Relaxed structures from a DFT study of an adlayer of atomic I on Hf/N-terminated HfN(100)

They can include metastable forms and reference structures, such as a clean host or a free molecule. Learned potentials proposed many of the starting structures, and made any amorphous part.

A slab (Hf40I7N40), relaxed in rev-vdW-DF2 with the first 40 atoms held:
87
Lattice="10.1277 0 0 0 10.1277 0 0 0 22.5" pbc="T T F"
N 0.01 0 6
Hf 5.074 0 6
N 3.048 1.013 6
Hf 8.112 1.013 6
Hf 1.023 2.026 6
N 6.087 2.026 6
Hf 4.061 3.038 6
N 9.125 3.038 6
N 2.035 4.051 6
Hf 7.099 4.051 6
Hf 0.01 5.064 6
N 5.074 5.064 6
Hf 3.048 6.077 6
N 8.112 6.077 6
N 1.023 7.089 6
Hf 6.087 7.089 6
N 4.061 8.102 6
Hf 9.125 8.102 6
Hf 2.035 9.115 6
N 7.099 9.115 6
Hf 0.01 0 8.265
N 5.074 0 8.265
Hf 3.048 1.013 8.265
N 8.112 1.013 8.265
N 1.023 2.026 8.265
Hf 6.087 2.026 8.265
N 4.061 3.038 8.265
Hf 9.125 3.038 8.265
Hf 2.035 4.051 8.265
N 7.099 4.051 8.265
N 0.01 5.064 8.265
Hf 5.074 5.064 8.265
N 3.048 6.077 8.265
Hf 8.112 6.077 8.265
Hf 1.023 7.089 8.265
N 6.087 7.089 8.265
Hf 4.061 8.102 8.265
N 9.125 8.102 8.265
N 2.035 9.115 8.265
Hf 7.099 9.115 8.265
Hf 5.058 0.006 10.503
Hf 8.128 1.007 10.503
Hf 1.026 2.008 10.528
Hf 4.041 3.031 10.512
Hf 7.097 4.037 10.491
Hf 10.124 5.051 10.497
Hf 3.062 6.089 10.497
Hf 6.089 7.104 10.491
Hf 9.145 8.109 10.512
Hf 2.033 9.133 10.528
N 6.079 2.025 10.623
N 9.127 3.029 10.591
N 2.025 4.061 10.64
N 5.082 5.063 10.635
N 8.104 6.078 10.636
N 1.033 7.079 10.641
N 4.059 8.112 10.59
N 7.108 9.116 10.622
N 0.009 0 10.688
N 3.049 1.013 10.688
N 8.097 1.017 12.702
N 1.03 2.067 12.732
N 4.015 3.097 12.716
N 7.097 4.006 12.669
N 10.072 5.053 12.688
N 3.114 6.088 12.688
N 6.089 7.135 12.669
N 9.171 8.044 12.717
N 2.029 9.074 12.731
N 5.089 10.124 12.702
Hf 1.033 7.064 12.85
Hf 6.089 2.021 12.867
Hf 9.104 3.027 12.876
Hf 2.025 4.076 12.85
Hf 5.095 5.079 12.857
Hf 8.091 6.062 12.857
Hf 4.082 8.114 12.876
Hf 7.097 9.119 12.867
Hf 3.06 1.029 13.067
Hf 10.126 10.111 13.062
I 6.588 5.568 15.432
I 1.523 0.503 15.523
I 5.017 1.905 15.51
I 1.532 5.561 15.455
I 8.156 9.229 15.512
I 8.903 2.847 15.607
I 4.269 8.289 15.608

A slab (Hf40I7N40), relaxed in rev-vdW-DF2 with the first 40 atoms held:
87
Lattice="10.1277 0 0 0 10.1277 0 0 0 22.5" pbc="T T F"
N 0.01 0 6
Hf 5.074 0 6
N 3.048 1.013 6
Hf 8.112 1.013 6
Hf 1.023 2.026 6
N 6.087 2.026 6
Hf 4.061 3.038 6
N 9.125 3.038 6
N 2.035 4.051 6
Hf 7.099 4.051 6
Hf 0.01 5.064 6
N 5.074 5.064 6
Hf 3.048 6.077 6
N 8.112 6.077 6
N 1.023 7.089 6
Hf 6.087 7.089 6
N 4.061 8.102 6
Hf 9.125 8.102 6
Hf 2.035 9.115 6
N 7.099 9.115 6
Hf 0.01 0 8.265
N 5.074 0 8.265
Hf 3.048 1.013 8.265
N 8.112 1.013 8.265
N 1.023 2.026 8.265
Hf 6.087 2.026 8.265
N 4.061 3.038 8.265
Hf 9.125 3.038 8.265
Hf 2.035 4.051 8.265
N 7.099 4.051 8.265
N 0.01 5.064 8.265
Hf 5.074 5.064 8.265
N 3.048 6.077 8.265
Hf 8.112 6.077 8.265
Hf 1.023 7.089 8.265
N 6.087 7.089 8.265
Hf 4.061 8.102 8.265
N 9.125 8.102 8.265
N 2.035 9.115 8.265
Hf 7.099 9.115 8.265
Hf 5.054 0.008 10.488
Hf 8.124 1.036 10.501
Hf 1.031 2.037 10.502
Hf 4.078 3.051 10.514
Hf 7.087 4.052 10.519
Hf 0.006 5.064 10.504
Hf 3.057 6.073 10.51
Hf 6.069 7.057 10.506
Hf 9.131 8.094 10.504
Hf 2.039 9.104 10.498
N 3.045 1.015 10.642
N 6.093 2.021 10.606
N 9.123 3.044 10.606
N 2.043 4.055 10.647
N 1.019 7.087 10.611
N 4.061 8.1 10.585
N 7.093 9.118 10.635
N 0.017 0.002 10.653
N 5.069 5.061 10.677
N 8.112 6.075 10.651
N 1.027 2.064 12.677
N 4.088 3.001 12.709
N 7.086 4.016 12.721
N 0.016 5.072 12.715
N 3.042 6.108 12.711
N 6.077 7.107 12.687
N 9.087 8.135 12.737
N 2.042 9.073 12.683
N 5.058 10.123 12.688
N 8.143 0.996 12.753
Hf 7.086 9.123 12.754
Hf 0.044 0.011 12.854
Hf 3.045 1.006 12.902
Hf 6.081 2.014 12.89
Hf 9.144 3.044 12.897
Hf 2.037 4.054 12.904
Hf 8.102 6.085 12.913
Hf 1.014 7.089 12.893
Hf 4.061 8.1 12.87
Hf 5.075 5.068 13.115
I 1.732 0.606 15.454
I 3.282 4.386 15.498
I 6.882 5.729 15.497
I 6 1.548 15.629
I 9.521 3.232 15.617
I 0.424 7.135 15.62
I 4.339 8.19 15.597

A slab (Hf40I7N40), relaxed in rev-vdW-DF2 with the first 40 atoms held:
87
Lattice="10.1277 0 0 0 10.1277 0 0 0 22.5" pbc="T T F"
N 0.01 0 6
Hf 5.074 0 6
N 3.048 1.013 6
Hf 8.112 1.013 6
Hf 1.023 2.026 6
N 6.087 2.026 6
Hf 4.061 3.038 6
N 9.125 3.038 6
N 2.035 4.051 6
Hf 7.099 4.051 6
Hf 0.01 5.064 6
N 5.074 5.064 6
Hf 3.048 6.077 6
N 8.112 6.077 6
N 1.023 7.089 6
Hf 6.087 7.089 6
N 4.061 8.102 6
Hf 9.125 8.102 6
Hf 2.035 9.115 6
N 7.099 9.115 6
Hf 0.01 0 8.265
N 5.074 0 8.265
Hf 3.048 1.013 8.265
N 8.112 1.013 8.265
N 1.023 2.026 8.265
Hf 6.087 2.026 8.265
N 4.061 3.038 8.265
Hf 9.125 3.038 8.265
Hf 2.035 4.051 8.265
N 7.099 4.051 8.265
N 0.01 5.064 8.265
Hf 5.074 5.064 8.265
N 3.048 6.077 8.265
Hf 8.112 6.077 8.265
Hf 1.023 7.089 8.265
N 6.087 7.089 8.265
Hf 4.061 8.102 8.265
N 9.125 8.102 8.265
N 2.035 9.115 8.265
Hf 7.099 9.115 8.265
Hf 5.061 0 10.519
Hf 8.108 1.013 10.504
Hf 1.031 2.022 10.51
Hf 4.043 3.006 10.505
Hf 7.106 4.043 10.504
Hf 0.014 5.053 10.497
Hf 3.029 6.085 10.488
Hf 6.098 7.112 10.501
Hf 9.133 8.114 10.502
Hf 2.052 9.128 10.515
N 0.018 0.004 10.648
N 9.121 3.035 10.611
N 2.036 4.049 10.585
N 5.068 5.067 10.635
N 1.02 7.091 10.641
N 4.068 8.097 10.607
N 7.098 9.121 10.606
N 3.043 1.01 10.677
N 6.086 2.024 10.651
N 8.119 6.079 10.654
N 8.118 1.02 12.716
N 1.016 2.057 12.711
N 4.051 3.055 12.687
N 7.061 4.083 12.737
N 0.017 5.021 12.683
N 3.032 6.072 12.688
N 9.13 8.141 12.677
N 2.062 9.078 12.709
N 5.06 10.093 12.72
Hf 5.06 5.072 12.755
N 6.117 7.073 12.753
Hf 0.012 0.003 12.904
Hf 6.076 2.034 12.911
Hf 9.116 3.039 12.894
Hf 2.036 4.048 12.87
Hf 8.146 6.087 12.855
Hf 1.02 7.082 12.9
Hf 4.055 8.09 12.89
Hf 7.119 9.12 12.897
Hf 3.05 1.017 13.116
I 1.256 0.336 15.498
I 4.861 1.678 15.497
I 9.839 6.682 15.452
I 8.53 3.087 15.621
I 2.321 4.136 15.597
I 3.973 7.624 15.629
I 7.494 9.299 15.618

A slab (Hf40I8N40), relaxed in rev-vdW-DF2 with the first 40 atoms held:
88
Lattice="10.1277 0 0 0 10.1277 0 0 0 22.5" pbc="T T F"
N 0.01 0 6
Hf 5.074 0 6
N 3.048 1.013 6
Hf 8.112 1.013 6
Hf 1.023 2.026 6
N 6.087 2.026 6
Hf 4.061 3.038 6
N 9.125 3.038 6
N 2.035 4.051 6
Hf 7.099 4.051 6
Hf 0.01 5.064 6
N 5.074 5.064 6
Hf 3.048 6.077 6
N 8.112 6.077 6
N 1.023 7.089 6
Hf 6.087 7.089 6
N 4.061 8.102 6
Hf 9.125 8.102 6
Hf 2.035 9.115 6
N 7.099 9.115 6
Hf 0.01 0 8.265
N 5.074 0 8.265
Hf 3.048 1.013 8.265
N 8.112 1.013 8.265
N 1.023 2.026 8.265
Hf 6.087 2.026 8.265
N 4.061 3.038 8.265
Hf 9.125 3.038 8.265
Hf 2.035 4.051 8.265
N 7.099 4.051 8.265
N 0.01 5.064 8.265
Hf 5.074 5.064 8.265
N 3.048 6.077 8.265
Hf 8.112 6.077 8.265
Hf 1.023 7.089 8.265
N 6.087 7.089 8.265
Hf 4.061 8.102 8.265
N 9.125 8.102 8.265
N 2.035 9.115 8.265
Hf 7.099 9.115 8.265
Hf 5.056 0.001 10.508
Hf 8.112 1.013 10.496
Hf 1.041 2.025 10.509
Hf 4.055 3.024 10.509
Hf 7.106 4.066 10.509
Hf 10.119 5.064 10.508
Hf 3.048 6.077 10.496
Hf 6.105 7.089 10.508
Hf 9.119 8.088 10.509
Hf 2.042 9.13 10.509
N 0.01 0.002 10.648
N 6.086 2.023 10.647
N 9.127 3.034 10.599
N 2.033 4.055 10.6
N 5.074 5.066 10.647
N 1.022 7.087 10.647
N 4.064 8.098 10.599
N 7.097 9.119 10.6
N 3.048 1.013 10.67
N 8.112 6.077 10.67
N 8.112 1.013 12.701
N 1.036 2.054 12.703
N 4.056 3.055 12.693
N 7.105 4.035 12.693
N 10.125 5.036 12.702
N 3.049 6.077 12.701
N 6.1 7.118 12.703
N 9.12 8.118 12.692
N 2.04 9.098 12.693
N 5.061 10.099 12.703
Hf 0.02 0.004 12.898
Hf 6.076 2.022 12.897
Hf 9.111 3.04 12.877
Hf 2.049 4.049 12.878
Hf 5.084 5.068 12.898
Hf 1.012 7.085 12.896
Hf 4.048 8.104 12.877
Hf 7.112 9.113 12.877
Hf 3.049 1.013 13.13
Hf 8.113 6.077 13.129
I 1.214 0.38 15.496
I 4.884 1.649 15.495
I 6.278 5.444 15.495
I 9.947 6.713 15.495
I 8.767 2.925 15.606
I 2.399 4.171 15.606
I 3.704 7.989 15.606
I 7.463 9.236 15.606

A slab (Hf40I8N40), relaxed in rev-vdW-DF2 with the first 40 atoms held:
88
Lattice="10.1277 0 0 0 10.1277 0 0 0 22.5" pbc="T T F"
N 0.01 0 6
Hf 5.074 0 6
N 3.048 1.013 6
Hf 8.112 1.013 6
Hf 1.023 2.026 6
N 6.087 2.026 6
Hf 4.061 3.038 6
N 9.125 3.038 6
N 2.035 4.051 6
Hf 7.099 4.051 6
Hf 0.01 5.064 6
N 5.074 5.064 6
Hf 3.048 6.077 6
N 8.112 6.077 6
N 1.023 7.089 6
Hf 6.087 7.089 6
N 4.061 8.102 6
Hf 9.125 8.102 6
Hf 2.035 9.115 6
N 7.099 9.115 6
Hf 0.01 0 8.265
N 5.074 0 8.265
Hf 3.048 1.013 8.265
N 8.112 1.013 8.265
N 1.023 2.026 8.265
Hf 6.087 2.026 8.265
N 4.061 3.038 8.265
Hf 9.125 3.038 8.265
Hf 2.035 4.051 8.265
N 7.099 4.051 8.265
N 0.01 5.064 8.265
Hf 5.074 5.064 8.265
N 3.048 6.077 8.265
Hf 8.112 6.077 8.265
Hf 1.023 7.089 8.265
N 6.087 7.089 8.265
Hf 4.061 8.102 8.265
N 9.125 8.102 8.265
N 2.035 9.115 8.265
Hf 7.099 9.115 8.265
Hf 5.056 0 10.508
Hf 8.113 1.013 10.496
Hf 1.042 2.026 10.508
Hf 4.055 3.024 10.509
Hf 7.106 4.066 10.509
Hf 10.12 5.064 10.508
Hf 3.049 6.077 10.496
Hf 6.105 7.089 10.508
Hf 9.119 8.088 10.509
Hf 2.043 9.13 10.509
N 0.011 0.002 10.648
N 6.087 2.023 10.647
N 9.127 3.034 10.599
N 2.034 4.056 10.6
N 5.075 5.066 10.648
N 1.023 7.087 10.647
N 4.064 8.098 10.6
N 7.097 9.12 10.6
N 3.049 1.013 10.671
N 8.113 6.077 10.671
N 8.113 1.014 12.7
N 1.036 2.055 12.703
N 4.057 3.055 12.692
N 7.105 4.034 12.692
N 10.126 5.036 12.702
N 3.049 6.078 12.7
N 6.1 7.119 12.703
N 9.12 8.119 12.692
N 2.041 9.098 12.693
N 5.063 10.1 12.702
Hf 0.02 0.004 12.898
Hf 6.076 2.022 12.897
Hf 9.112 3.04 12.877
Hf 2.049 4.049 12.877
Hf 5.084 5.068 12.898
Hf 1.012 7.085 12.896
Hf 4.049 8.104 12.878
Hf 7.113 9.113 12.877
Hf 3.048 1.012 13.131
Hf 8.112 6.076 13.13
I 1.219 0.383 15.495
I 4.884 1.65 15.494
I 6.283 5.447 15.495
I 9.948 6.714 15.494
I 8.768 2.921 15.606
I 2.405 4.176 15.605
I 3.706 7.987 15.606
I 7.472 9.243 15.604

A slab (Hf40I9N40), relaxed in rev-vdW-DF2 with the first 40 atoms held:
89
Lattice="10.1277 0 0 0 10.1277 0 0 0 22.5" pbc="T T F"
N 0.01 0 6
Hf 5.074 0 6
N 3.048 1.013 6
Hf 8.112 1.013 6
Hf 1.023 2.026 6
N 6.087 2.026 6
Hf 4.061 3.038 6
N 9.125 3.038 6
N 2.035 4.051 6
Hf 7.099 4.051 6
Hf 0.01 5.064 6
N 5.074 5.064 6
Hf 3.048 6.077 6
N 8.112 6.077 6
N 1.023 7.089 6
Hf 6.087 7.089 6
N 4.061 8.102 6
Hf 9.125 8.102 6
Hf 2.035 9.115 6
N 7.099 9.115 6
Hf 0.01 0 8.265
N 5.074 0 8.265
Hf 3.048 1.013 8.265
N 8.112 1.013 8.265
N 1.023 2.026 8.265
Hf 6.087 2.026 8.265
N 4.061 3.038 8.265
Hf 9.125 3.038 8.265
Hf 2.035 4.051 8.265
N 7.099 4.051 8.265
N 0.01 5.064 8.265
Hf 5.074 5.064 8.265
N 3.048 6.077 8.265
Hf 8.112 6.077 8.265
Hf 1.023 7.089 8.265
N 6.087 7.089 8.265
Hf 4.061 8.102 8.265
N 9.125 8.102 8.265
N 2.035 9.115 8.265
Hf 7.099 9.115 8.265
Hf 8.115 1.008 10.497
Hf 1.029 2.018 10.503
Hf 4.055 3.046 10.503
Hf 7.097 4.056 10.497
Hf 0.029 5.08 10.508
Hf 3.045 6.097 10.525
Hf 6.068 7.089 10.501
Hf 9.143 8.102 10.502
Hf 2.038 9.094 10.525
Hf 5.054 10.112 10.508
N 0.012 0.001 10.596
N 3.044 1.01 10.605
N 6.084 2.022 10.602
N 9.128 3.042 10.602
N 2.039 4.053 10.606
N 5.072 5.062 10.596
N 8.116 6.079 10.619
N 7.096 9.113 10.619
N 1.024 7.091 10.67
N 4.059 8.101 10.67
N 5.058 0.014 12.706
N 8.098 1.018 12.739
N 1.021 2.029 12.744
N 4.063 3.035 12.744
N 7.114 4.046 12.738
N 0.026 5.05 12.706
N 3.054 6.058 12.723
N 6.091 7.057 12.681
N 9.121 8.135 12.681
N 2.03 9.134 12.723
Hf 6.09 2.024 12.801
Hf 9.121 3.04 12.801
Hf 10.121 0.002 12.876
Hf 3.052 1.008 12.855
Hf 2.032 4.056 12.856
Hf 5.091 5.062 12.876
Hf 8.12 6.079 12.859
Hf 7.091 9.112 12.859
Hf 1.004 7.097 13.101
Hf 4.08 8.095 13.1
I 9.134 6.569 15.468
I 2.542 7.596 15.526
I 6.079 8.623 15.468
I 5.308 5.231 15.623
I 9.904 9.962 15.623
I 3.288 0.935 15.688
I 1.796 4.128 15.688
I 6.306 1.915 15.793
I 8.904 3.15 15.793

A slab (Hf40I9N40), relaxed in rev-vdW-DF2 with the first 40 atoms held:
89
Lattice="10.1277 0 0 0 10.1277 0 0 0 22.5" pbc="T T F"
N 0.01 0 6
Hf 5.074 0 6
N 3.048 1.013 6
Hf 8.112 1.013 6
Hf 1.023 2.026 6
N 6.087 2.026 6
Hf 4.061 3.038 6
N 9.125 3.038 6
N 2.035 4.051 6
Hf 7.099 4.051 6
Hf 0.01 5.064 6
N 5.074 5.064 6
Hf 3.048 6.077 6
N 8.112 6.077 6
N 1.023 7.089 6
Hf 6.087 7.089 6
N 4.061 8.102 6
Hf 9.125 8.102 6
Hf 2.035 9.115 6
N 7.099 9.115 6
Hf 0.01 0 8.265
N 5.074 0 8.265
Hf 3.048 1.013 8.265
N 8.112 1.013 8.265
N 1.023 2.026 8.265
Hf 6.087 2.026 8.265
N 4.061 3.038 8.265
Hf 9.125 3.038 8.265
Hf 2.035 4.051 8.265
N 7.099 4.051 8.265
N 0.01 5.064 8.265
Hf 5.074 5.064 8.265
N 3.048 6.077 8.265
Hf 8.112 6.077 8.265
Hf 1.023 7.089 8.265
N 6.087 7.089 8.265
Hf 4.061 8.102 8.265
N 9.125 8.102 8.265
N 2.035 9.115 8.265
Hf 7.099 9.115 8.265
Hf 8.114 1.008 10.498
Hf 1.029 2.018 10.503
Hf 4.055 3.045 10.503
Hf 7.097 4.056 10.497
Hf 0.029 5.08 10.507
Hf 3.046 6.097 10.525
Hf 6.068 7.09 10.502
Hf 9.143 8.102 10.502
Hf 2.039 9.095 10.525
Hf 5.054 10.112 10.508
N 0.012 0.002 10.596
N 3.045 1.011 10.605
N 6.084 2.022 10.603
N 9.128 3.042 10.602
N 2.039 4.053 10.606
N 5.072 5.062 10.596
N 8.115 6.079 10.619
N 7.096 9.113 10.619
N 1.024 7.091 10.671
N 4.059 8.101 10.67
N 5.058 0.015 12.706
N 8.098 1.018 12.738
N 1.02 2.029 12.745
N 4.063 3.035 12.744
N 7.113 4.046 12.739
N 0.026 5.049 12.707
N 3.054 6.058 12.723
N 6.091 7.057 12.681
N 9.12 8.135 12.68
N 2.03 9.134 12.723
Hf 6.09 2.024 12.802
Hf 9.122 3.04 12.8
Hf 10.121 0.002 12.876
Hf 3.052 1.008 12.855
Hf 2.032 4.055 12.855
Hf 5.091 5.062 12.875
Hf 8.121 6.08 12.859
Hf 7.091 9.112 12.86
Hf 1.004 7.097 13.095
Hf 4.079 8.095 13.102
I 9.127 6.568 15.469
I 2.537 7.595 15.526
I 6.072 8.622 15.469
I 5.303 5.227 15.624
I 9.899 9.958 15.623
I 3.287 0.937 15.689
I 1.793 4.128 15.691
I 6.313 1.913 15.795
I 8.911 3.148 15.795
